Relaxed structures from a DFT study of an ordered monolayer of the aminosilane C22H49NSi (O-H* + R-SiMe2(NMe2) → O-SiMe2R* + HNMe2, R = octadecyl) on α-cristobalite SiO2(101) with 4.9 single silanols per nm²; 2.45 molecules per nm², 2 per cell

They can include metastable forms, forms that only their symmetry keeps from distorting, and reference structures, such as a clean host or a free molecule. Many lattices were held, and may come from another functional. Learned potentials proposed many of the starting structures, and made any amorphous part.

A slab (40 C, 92 H, 32 O and 18 Si atoms), relaxed in rev-vdW-DF2 with the first 20 atoms held:
182
Lattice="7.4545 -6.3459 0 5.4021 6.3459 0 0 0 54" pbc="T T F"
H 10.807 -0.359 1
H 7.08 2.814 1
H 5.457 -2.989 1.474
H 1.73 0.184 1.474
O 9.588 -2.071 2.332
O 5.86 1.102 2.332
Si 10.316 -0.631 2.355
Si 6.589 2.542 2.355
Si 5.981 -2.879 2.843
Si 2.254 0.294 2.843
O 9.267 0.518 2.773
O 5.539 3.691 2.773
O 7.454 -3.53 2.898
O 3.727 -0.357 2.898
Si 8.959 -3.156 3.345
O 6.11 -1.333 3.29
Si 5.232 0.017 3.345
O 2.383 1.84 3.29
O 11.533 -0.595 3.414
O 7.806 2.577 3.414
O 5.017 -3.67 3.894
O 1.287 -0.505 3.897
Si 9.107 1.719 3.865
Si 5.373 4.885 3.868
O 8.961 -2.53 4.859
O 5.321 0.6 4.868
O 5.107 4.275 5.35
O 8.896 1.137 5.363
O 7.626 -4.28 6.312
Si 8.367 -2.829 6.345
O 3.85 -1.087 6.291
Si 4.675 0.314 6.33
O 3.635 1.527 6.638
O 7.332 -1.66 6.802
Si 9.458 1.314 6.88
O 7.171 3.713 6.921
Si 5.704 4.411 6.859
O 10.915 0.608 7.02
O 4.205 -3.477 7.345
O 0.479 -0.377 7.291
Si 7.047 -5.358 7.397
Si 3.26 -2.145 7.378
O 9.558 -2.832 7.464
O 5.781 0.292 7.534
Si 3.425 2.63 7.814
Si 7.17 -0.481 7.927
O 8.407 0.575 7.86
O 4.694 3.649 7.888
O 7.066 -4.766 8.918
O 3.221 -1.458 8.861
H 7.91 -4.494 9.325
H 10.27 -1.183 9.266
H 3.376 0.929 9.288
O 3.164 1.884 9.254
O 7.145 -1.026 9.452
H 7.241 2.08 9.51
H 6.057 3.379 9.804
H 4.947 -3.687 10.089
C 9.99 -0.738 10.232
H 10.158 0.347 10.159
C 6.974 2.907 10.187
Si 2.958 -2.2 10.37
H 8.946 -3.56 10.724
Si 8.239 -1.175 10.732
C 4.584 -2.974 10.846
H 5.341 -2.179 10.928
H 0.51 -0.262 10.928
H 10.682 -1.135 10.996
H 6.731 2.477 11.17
H 7.241 -3.427 11.296
C 8.232 -2.954 11.309
H 2.972 0.06 11.43
C 2.47 -0.904 11.643
H 5.678 0.384 11.579
H 4.519 -3.49 11.818
C 0.964 -0.674 11.85
H 8.149 0.973 11.888
H 5.857 4.704 12.026
C 7.735 -0.023 12.137
H 8.6 -2.971 12.349
H 11.582 0.821 12.263
C 6.25 0.127 12.492
H 2.917 -1.245 12.6
H 5.839 -0.838 12.845
H 4.056 1.768 12.81
H 1.209 1.216 12.854
H 8.307 -0.354 13.029
C 0.673 0.265 13.022
C 12.043 0.554 13.233
H 6.521 2.135 13.253
H 11.527 -0.369 13.57
C 6.001 1.204 13.555
H 9.719 1.885 13.605
H 6.801 -3.721 13.814
C 4.523 1.516 13.783
H 1.105 -0.163 13.948
H 9.78 -3.182 13.993
H 4.001 0.607 14.141
C 6.382 -4.659 14.228
H 4.774 3.579 14.381
H 6.478 0.899 14.508
C 10.303 1.898 14.544
H 7.981 3.472 14.613
H 5.017 -2.295 14.709
C 4.276 2.665 14.762
C 2.789 2.95 14.975
H 7.999 -1.762 15.098
H 9.926 1.039 15.134
H 6.939 -4.846 15.166
C 4.616 -3.148 15.294
H 2.29 2.033 15.345
H 10.445 -1.322 15.554
C 8.533 3.427 15.573
H 4.757 2.44 15.734
H 6.19 4.918 15.748
H 3.23 -0.771 15.836
C 9.945 -2.238 15.925
C 8.448 -1.967 16.091
H 8.123 2.549 16.111
H 5.176 -3.142 16.249
H 6.135 -0.45 16.27
C 2.846 -1.655 16.383
H 7.951 -2.887 16.458
H 8.589 0.12 16.641
C 6.764 4.891 16.694
H 11.884 0.08 16.832
H 10.394 -2.446 16.916
C 8.132 -0.808 17.036
H 1.456 0.691 16.961
H 6.387 4.007 17.245
H 3.417 -1.691 17.331
C 6.635 -0.577 17.25
H 4.309 0.971 17.438
C 1.066 -0.193 17.503
H 6.185 -1.485 17.697
H 6.759 1.541 17.667
C 12.434 0.006 17.79
H 10.15 1.644 17.88
H 8.618 -0.988 18.015
C 6.334 0.631 18.136
H 7.187 -4.216 18.181
H 12.035 -0.896 18.294
C 4.844 0.851 18.4
H 1.625 -0.228 18.457
C 6.731 -5.111 18.648
H 2.524 2.36 18.631
H 4.986 2.967 18.818
H 4.418 -0.058 18.867
C 10.639 1.481 18.86
H 8.364 3.09 19.009
H 6.863 0.519 19.102
H 10.176 0.568 19.279
C 4.564 2.06 19.294
H 5.42 -2.77 19.365
H 7.229 -5.223 19.631
C 3.081 2.29 19.585
C 4.942 -3.679 19.779
H 8.223 -2.522 19.764
H 10.677 -1.918 19.886
C 8.854 2.936 19.991
H 2.667 1.407 20.11
H 6.564 4.552 20.142
H 5.111 1.941 20.249
C 10.269 -2.8 20.417
H 3.646 -1.305 20.44
H 8.374 2.038 20.428
C 8.787 -2.567 20.716
H 5.426 -3.85 20.761
C 3.174 -2.201 20.887
H 6.442 -1.013 20.9
H 8.907 -0.423 20.962
C 7.086 4.406 21.102
H 8.381 -3.44 21.263
H 3.376 3.483 21.37
C 8.517 -1.294 21.521
H 6.603 3.555 21.61
H 1.512 -1.042 21.717
C 7.034 -1.082 21.827
H 3.674 -2.346 21.862
H 6.627 -1.921 22.415
H 6.866 -0.157 22.402
H 9.092 -1.33 22.465

A slab (40 C, 92 H, 32 O and 18 Si atoms), relaxed in rev-vdW-DF2 with the first 20 atoms held:
182
Lattice="9.1294 3.173 0 1.6749 9.5189 0 0 0 54" pbc="T T F"
H 7.08 2.814 1
H 3.353 5.987 1
H 7.132 6.53 1.474
H 3.405 9.703 1.474
O 2.133 4.275 2.332
O 7.535 10.621 2.332
Si 6.589 2.542 2.355
Si 2.862 5.715 2.355
O 5.539 3.691 2.773
Si 7.656 6.64 2.843
O 1.812 6.864 2.773
Si 3.929 9.813 2.843
O 9.129 5.989 2.898
O 5.402 9.162 2.898
O 2.383 1.84 3.29
Si 1.505 3.19 3.345
O 7.785 8.186 3.29
Si 6.907 9.536 3.345
O 4.078 5.75 3.414
O 9.481 12.096 3.414
Si 5.38 4.889 3.876
O 6.69 5.852 3.895
Si 1.652 8.06 3.871
O 2.962 9.022 3.897
O 1.569 3.873 4.806
O 6.852 10.136 4.878
O 5.215 4.302 5.388
O 1.437 7.463 5.367
O 9.343 5.279 6.224
Si 0.927 3.576 6.256
O 5.488 8.464 6.439
Si 6.273 9.885 6.386
O 8.974 7.917 6.584
O 3.562 1.538 6.853
Si 5.771 4.485 6.914
Si 1.999 7.617 6.892
O 7.26 3.858 7.103
O 3.448 6.905 7.057
O 2.201 9.186 7.292
O 2.12 3.667 7.351
Si 8.818 4.23 7.367
O 5.895 6.041 7.367
Si 4.947 7.363 7.517
O 7.488 9.904 7.474
Si 8.814 9.016 7.787
Si 3.392 2.791 7.879
O 4.751 3.69 7.902
O 10.067 10.053 7.88
O 9.034 4.943 8.839
O 4.978 7.91 9.038
H 0.807 1.705 9.219
H 2.088 5.175 9.234
H 8.641 7.237 9.161
O 8.701 8.213 9.207
O 3.025 2.363 9.414
H 3.752 5.573 9.697
H 6.843 5.806 9.861
C 2.8 5.162 10.064
H 6.248 10.222 10.147
Si 5.593 7.864 10.607
Si 3.05 3.44 10.742
H 2.404 5.847 10.827
C 6.728 6.376 10.795
H 5.536 3.47 10.871
H 2.539 8.583 10.871
C 6.451 9.493 10.944
H 7.54 9.372 11.024
H 7.732 6.687 11.121
H 0.85 2.449 11.427
C 4.709 3.363 11.593
H 6.337 5.682 11.554
C 1.675 2.972 11.945
H 3.884 6.625 11.916
C 4.233 7.67 11.895
H 9.828 8.075 11.917
C 3.041 8.631 11.857
H 6.074 9.915 11.89
H 3.41 9.668 11.96
H 4.868 2.44 12.166
H 8.071 3.507 12.245
H 4.764 4.209 12.298
H 2.074 2.248 12.683
C 1.106 4.204 12.673
H 1.444 7.433 12.708
H 4.776 7.809 12.855
C 2.01 8.351 12.962
C 8.497 3.163 13.209
H 1.915 4.758 13.189
H 8.413 6.349 13.199
H 8.083 8.884 13.215
H 9.067 4.022 13.613
H 6.298 4.642 13.674
C 9.122 7.054 13.671
H 8.369 11.588 13.686
H 2.545 8.125 13.906
C 8.353 8.299 14.115
C 7.352 2.82 14.165
H 5.947 9.694 14.214
H 6.481 7.243 14.311
H 9.537 6.522 14.549
C 6.526 4.041 14.575
H 4.633 2.997 14.656
H 4.118 5.459 14.681
H 9.006 8.958 14.717
C 7.076 7.978 14.888
H 9.432 11.849 15.072
H 2.071 1.018 15.217
H 7.136 4.7 15.22
C 6.21 9.204 15.174
C 5.219 3.694 15.287
H 4.362 8.099 15.373
C 4.358 4.914 15.617
H 2.47 3.858 15.712
H 6.795 9.952 15.742
H 1.929 6.314 15.778
H 7.329 7.474 15.841
C 4.928 8.868 15.932
H 5.443 3.139 16.22
H 4.941 5.622 16.236
C 4.027 10.075 16.186
C 3.06 4.554 16.341
H 9.052 5.092 16.364
H 2.174 8.977 16.387
H 2.919 1.33 16.738
C 2.198 5.764 16.703
H 9.468 7.839 16.862
H 5.191 8.4 16.902
H 8.888 10.292 16.891
C 2.762 9.716 16.965
H 3.304 3.994 17.265
C 9.335 4.571 17.299
H 2.794 6.472 17.312
H 7.487 3.461 17.481
H 6.911 5.921 17.495
C 10.055 8.561 17.463
C 9.175 9.759 17.82
H 0.791 2.132 17.887
H 3.05 9.203 17.904
H 7.333 8.636 18.013
H 6.725 11.081 17.984
C 8.073 4.191 18.072
H 1.203 4.85 18.39
C 7.19 5.387 18.424
H 9.766 10.485 18.411
H 5.326 4.297 18.581
H 4.801 6.766 18.612
C 7.913 9.379 18.595
C 7.019 10.575 18.925
H 8.362 3.665 19.002
H 7.775 6.11 19.024
H 2.925 2.401 19.091
H 5.178 9.457 19.134
C 5.92 5.009 19.185
C 5.057 6.219 19.541
H 8.199 8.867 19.535
H 7.601 11.321 19.499
H 3.177 5.156 19.669
H 2.663 7.62 19.685
C 5.761 10.202 19.708
C 3.194 1.882 20.033
H 6.193 4.466 20.112
H 1.349 0.77 20.175
H 0.745 3.24 20.162
H 5.652 6.925 20.152
C 3.769 5.862 20.283
H 3.767 2.617 20.63
C 2.913 7.082 20.621
H 6.054 9.697 20.65
H 9.622 11.672 20.74
C 1.913 1.505 20.778
H 10.166 9.192 20.757
C 1.023 2.708 21.088
H 4.02 5.318 21.214
H 3.507 7.791 21.228
C 1.62 6.738 21.361
H 9.22 5.58 21.593
H 2.178 0.986 21.718
H 1.542 3.43 21.739
C 9.893 11.14 21.667
H 8.957 10.868 22.18
H 1.868 6.214 22.303
H 10.435 11.853 22.31

A slab (8 H, 32 O and 16 Si atoms), relaxed in rev-vdW-DF2 with the first 20 atoms held:
56
Lattice="9.1294 3.173 0 1.6749 9.5189 0 0 0 54" pbc="T T F"
H 7.08 2.814 1
H 3.353 5.987 1
H 7.132 6.53 1.474
H 3.405 9.703 1.474
O 2.133 4.275 2.332
O 7.535 10.621 2.332
Si 6.589 2.542 2.355
Si 2.862 5.715 2.355
O 5.539 3.691 2.773
Si 7.656 6.64 2.843
O 1.812 6.864 2.773
Si 3.929 9.813 2.843
O 9.129 5.989 2.898
O 5.402 9.162 2.898
O 2.383 1.84 3.29
Si 1.505 3.19 3.345
O 7.785 8.186 3.29
Si 6.907 9.536 3.345
O 4.078 5.75 3.414
O 9.481 12.096 3.414
Si 5.378 4.887 3.88
O 6.689 5.849 3.895
Si 1.651 8.06 3.88
O 2.962 9.021 3.895
O 1.518 3.841 4.836
O 6.92 10.187 4.835
O 5.177 4.311 5.392
O 1.45 7.484 5.392
Si 0.823 3.604 6.28
O 9.171 5.342 6.267
O 5.445 8.514 6.266
Si 6.225 9.95 6.279
O 3.513 1.644 6.599
O 8.916 7.991 6.599
Si 5.649 4.517 6.945
Si 1.922 7.69 6.945
O 7.123 3.887 7.204
O 3.396 7.06 7.204
O 5.795 6.092 7.329
O 2.069 9.266 7.329
O 1.978 3.651 7.431
Si 8.675 4.304 7.437
Si 4.948 7.476 7.436
O 7.38 9.997 7.431
Si 3.289 2.749 7.785
Si 8.692 9.096 7.785
O 4.582 3.735 7.901
O 9.984 10.082 7.902
O 8.91 5.019 8.9
O 5.183 8.192 8.899
H 0.701 1.808 9.24
O 2.901 1.989 9.191
H 6.104 8.156 9.239
O 8.303 8.336 9.191
H 8.667 7.443 9.346
H 4.938 10.613 9.344

A slab (40 C, 92 H, 32 O and 18 Si atoms), relaxed in rev-vdW-DF2 with the first 20 atoms held:
182
Lattice="7.4545 -6.3459 0 5.4021 6.3459 0 0 0 54" pbc="T T F"
H 10.807 -0.359 1
H 7.08 2.814 1
H 5.457 -2.989 1.474
H 1.73 0.184 1.474
O 9.588 -2.071 2.332
O 5.86 1.102 2.332
Si 10.316 -0.631 2.355
Si 6.589 2.542 2.355
Si 5.981 -2.879 2.843
Si 2.254 0.294 2.843
O 9.267 0.518 2.773
O 5.539 3.691 2.773
O 7.454 -3.53 2.898
O 3.727 -0.357 2.898
Si 8.959 -3.156 3.345
O 6.11 -1.333 3.29
Si 5.232 0.017 3.345
O 2.383 1.84 3.29
O 11.533 -0.595 3.414
O 7.806 2.577 3.414
O 5.017 -3.673 3.895
O 1.287 -0.504 3.897
Si 9.105 1.719 3.862
Si 5.373 4.885 3.867
O 8.971 -2.54 4.864
O 5.323 0.606 4.865
O 5.119 4.272 5.35
O 8.875 1.13 5.353
O 7.659 -4.289 6.329
O 3.908 -1.116 6.289
Si 4.708 0.3 6.338
Si 8.413 -2.844 6.366
O 3.648 1.486 6.676
O 7.37 -1.688 6.834
O 10.94 0.567 6.925
Si 9.481 1.284 6.853
O 7.209 3.705 6.888
Si 5.736 4.391 6.851
O 4.239 -3.511 7.335
O 0.495 -0.401 7.312
Si 7.058 -5.384 7.367
Si 3.299 -2.174 7.363
O 9.62 -2.843 7.462
O 5.833 0.288 7.521
Si 3.473 2.607 7.843
Si 7.207 -0.494 7.938
O 8.461 0.543 7.862
O 4.747 3.624 7.89
O 7.129 -4.717 8.858
O 3.251 -1.497 8.85
H 10.307 -1.144 9.257
H 3.259 0.927 9.308
O 3.318 1.902 9.312
O 7.169 -1.003 9.476
H 7.301 2.028 9.523
H 6.922 -5.275 9.629
H 6.111 3.32 9.803
H 5.029 -3.653 9.995
H 10.1 0.398 10.132
C 10.015 -0.697 10.219
C 7.032 2.86 10.192
Si 3.012 -2.243 10.357
H 8.666 -3.62 10.453
Si 8.276 -1.189 10.737
C 4.647 -3.018 10.809
H 0.614 -0.271 10.916
H 5.39 -2.223 10.97
H 10.723 -1.046 10.991
H 6.79 2.435 11.178
C 8.301 -2.974 11.265
H 3.067 0.003 11.443
H 7.315 -3.336 11.593
C 2.545 -0.952 11.643
H 5.736 0.358 11.591
H 4.573 -3.617 11.731
C 1.043 -0.698 11.845
H 8.212 0.934 11.951
H 5.914 4.689 12.003
H 9.003 -3.065 12.111
C 7.785 -0.063 12.17
H 11.659 0.807 12.265
C 6.297 0.098 12.51
H 2.978 -1.314 12.599
H 4.1 1.736 12.816
H 5.876 -0.865 12.861
H 1.288 1.192 12.851
C 0.753 0.241 13.017
H 8.341 -0.423 13.061
C 12.123 0.528 13.231
H 6.564 2.107 13.267
H 11.605 -0.398 13.556
C 6.044 1.177 13.57
H 9.806 1.872 13.589
H 6.892 -3.756 13.836
C 4.564 1.489 13.791
H 1.184 -0.192 13.941
H 9.806 -3.22 14.011
C 6.46 -4.693 14.235
H 4.042 0.581 14.153
H 4.807 3.557 14.377
H 6.517 0.876 14.526
C 10.379 1.869 14.536
H 8.059 3.439 14.603
H 5.096 -2.325 14.721
C 4.315 2.642 14.765
C 2.828 2.922 14.988
H 8.038 -1.798 15.115
H 9.988 1.007 15.11
H 7.005 -4.896 15.176
C 4.691 -3.182 15.296
H 2.339 2.006 15.373
H 10.486 -1.345 15.55
C 8.606 3.392 15.566
H 4.804 2.425 15.735
H 6.259 4.875 15.741
H 3.299 -0.806 15.831
C 9.991 -2.258 15.933
C 8.494 -1.991 16.107
H 8.192 2.514 16.1
H 5.244 -3.187 16.254
H 6.181 -0.475 16.279
C 2.915 -1.691 16.377
H 8.003 -2.907 16.489
H 8.633 0.103 16.632
C 6.834 4.851 16.687
H 11.944 0.026 16.835
H 10.448 -2.457 16.922
H 1.512 0.653 16.945
C 8.181 -0.821 17.04
H 6.458 3.967 17.24
H 3.486 -1.727 17.325
C 6.685 -0.593 17.258
H 4.352 0.945 17.443
C 1.132 -0.232 17.493
H 6.239 -1.499 17.714
H 6.799 1.529 17.66
C 12.501 -0.041 17.789
H 10.212 1.59 17.881
H 8.672 -0.988 18.018
C 6.381 0.621 18.136
H 7.249 -4.261 18.171
H 4.657 5.403 18.301
H 1.698 -0.259 18.443
C 4.89 0.834 18.404
C 6.797 -5.156 18.643
H 2.563 2.332 18.632
H 5.021 2.951 18.811
H 4.471 -0.075 18.876
C 10.705 1.434 18.86
H 8.433 3.051 19.001
H 6.913 0.518 19.101
H 10.245 0.521 19.285
C 4.606 2.044 19.292
H 5.488 -2.816 19.356
H 7.299 -5.261 19.625
C 3.121 2.268 19.585
C 5.008 -3.723 19.774
H 8.259 -2.551 19.755
H 10.71 -1.939 19.877
C 8.92 2.897 19.983
H 2.714 1.384 20.114
H 6.64 4.523 20.12
H 5.155 1.933 20.247
C 10.304 -2.82 20.412
H 3.725 -1.346 20.43
H 8.438 2.002 20.422
C 8.821 -2.59 20.708
H 5.491 -3.891 20.756
C 3.245 -2.237 20.876
H 6.476 -1.033 20.877
H 8.94 -0.447 20.948
C 7.157 4.381 21.084
H 8.417 -3.463 21.259
H 3.411 3.47 21.365
C 8.547 -1.315 21.508
H 6.667 3.537 21.596
H 1.587 -1.061 21.691
C 7.064 -1.1 21.808
H 3.738 -2.385 21.854
H 6.652 -1.936 22.395
H 6.894 -0.174 22.379
H 9.118 -1.348 22.454

A slab (8 H, 32 O and 16 Si atoms), relaxed in rev-vdW-DF2 with the first 20 atoms held:
56
Lattice="7.4545 -6.3459 0 5.4021 6.3459 0 0 0 54" pbc="T T F"
H 10.807 -0.359 1
H 7.08 2.814 1
H 5.457 -2.989 1.474
H 1.73 0.184 1.474
O 9.588 -2.071 2.332
O 5.86 1.102 2.332
Si 10.316 -0.631 2.355
Si 6.589 2.542 2.355
Si 5.981 -2.879 2.843
Si 2.254 0.294 2.843
O 9.267 0.518 2.773
O 5.539 3.691 2.773
O 7.454 -3.53 2.898
O 3.727 -0.357 2.898
Si 8.959 -3.156 3.345
O 6.11 -1.333 3.29
Si 5.232 0.017 3.345
O 2.383 1.84 3.29
O 11.533 -0.595 3.414
O 7.806 2.577 3.414
O 5.015 -3.671 3.895
O 1.287 -0.498 3.896
Si 9.105 1.714 3.88
Si 5.378 4.887 3.879
O 8.972 -2.506 4.836
O 5.251 0.667 4.835
O 8.903 1.144 5.396
O 5.171 4.311 5.391
O 7.508 -4.192 6.264
Si 8.283 -2.753 6.282
O 3.783 -1.02 6.257
Si 4.557 0.419 6.277
O 7.242 -1.545 6.608
O 3.512 1.625 6.597
Si 5.648 4.509 6.943
Si 9.376 1.341 6.95
O 10.853 0.715 7.205
O 7.127 3.884 7.188
O 0.389 -0.265 7.34
Si 7.004 -5.221 7.437
O 4.116 -3.433 7.351
O 9.441 -2.71 7.431
Si 3.273 -2.045 7.432
O 5.711 0.468 7.43
Si 7.019 -0.436 7.789
Si 3.295 2.729 7.784
O 8.314 0.547 7.903
O 4.589 3.714 7.898
O 7.241 -4.5 8.898
O 3.499 -1.309 8.888
H 8.16 -4.541 9.242
H 4.41 -1.36 9.247
O 6.63 -1.185 9.2
O 2.918 1.962 9.189
H 3.239 1.046 9.307
H 6.986 -2.082 9.354
